Relaxed surfaces of ZrMgSb2 (R-3m)

Miller indices refer to the conventional cell with roughly a = 4.1 Å, c = 20.6 Å. A slab's termination, or an adsorbate's site, needn't be the most stable one. Unless it was free, the lattice is the bulk crystal's, which may come from another functional.

A (10-14) slab (5 Mg, 10 Sb and 5 Zr atoms), relaxed in r2SCAN+rVV10:
20
Lattice="4.1019 0 0 0 8.453 0 0 0 26.7865" pbc="T T F"
Sb 0 4.417 7.124
Sb 0 0.076 7.379
Mg 2.051 2.289 7.618
Zr 2.051 6.449 7.726
Mg 0 4.406 10.035
Zr 0 0.214 10.354
Sb 2.051 2.303 10.49
Sb 2.051 6.496 10.53
Sb 0 8.355 13.302
Zr 2.051 1.99 13.393
Mg 2.051 6.217 13.393
Sb 0 4.079 13.484
Sb 2.051 1.678 16.297
Sb 2.051 5.938 16.256
Zr 0 3.767 16.433
Mg 0 8.028 16.751
Zr 2.051 5.985 19.06
Mg 2.051 1.692 19.168
Sb 0 3.905 19.408
Sb 0 8.017 19.663

A (10-17) slab (14 Mg, 28 Sb and 14 Zr atoms), relaxed in r2SCAN+rVV10 with the first 26 atoms held:
56
Lattice="8.2038 0 0 -2.051 10.8501 0 0 0 31.046" pbc="T T F"
Mg 2.051 1.354 12.085
Mg 6.153 1.354 12.085
Sb 2.051 10.16 12.669
Sb 6.153 10.16 12.669
Zr 0 8.136 13.231
Zr 4.102 8.136 13.231
Sb 2.051 6.112 13.792
Sb 6.153 6.112 13.792
Mg 0 4.068 14.377
Mg 4.102 4.068 14.377
Sb 2.051 2.024 14.962
Sb 6.153 2.024 14.962
Zr 0 0 15.523
Zr 4.102 0 15.523
Sb 0 8.826 16.084
Sb 4.102 8.826 16.084
Mg 2.051 6.782 16.669
Mg 6.153 6.782 16.669
Sb 0 4.738 17.254
Sb 4.102 4.738 17.254
Zr 2.051 2.714 17.815
Zr 6.153 2.714 17.815
Sb 0 0.69 18.377
Sb 4.102 0.69 18.377
Mg 0 9.496 18.961
Mg 4.102 9.496 18.961
Sb 6.029 4.446 8.077
Sb 2.172 4.457 8.061
Mg -0.005 6.006 8.06
Sb 6.176 0.591 9.002
Zr 0.015 2.639 8.986
Zr 4.078 2.559 9.013
Sb 2.023 0.545 9.085
Mg 2.122 9.641 9.897
Mg 6.078 9.592 9.907
Sb 4.09 7.474 10.295
Sb 0.011 7.568 10.322
Zr 2.071 5.505 10.868
Zr 6.135 5.518 10.852
Sb -0.007 3.494 11.633
Sb 4.108 3.485 11.633
Sb 2.058 7.356 19.413
Sb 6.147 7.366 19.413
Zr -0.02 5.346 20.178
Zr 4.12 5.333 20.194
Sb 2.04 3.283 20.724
Sb 6.165 3.376 20.751
Mg -0.071 1.209 21.149
Mg 4.177 1.258 21.139
Zr 6.177 8.291 22.033
Sb 0.028 10.305 21.961
Sb 4.078 10.26 22.044
Zr 2.036 8.211 22.06
Mg 2.056 4.844 22.986
Sb -0.121 6.393 22.985
Sb 4.226 6.404 22.969
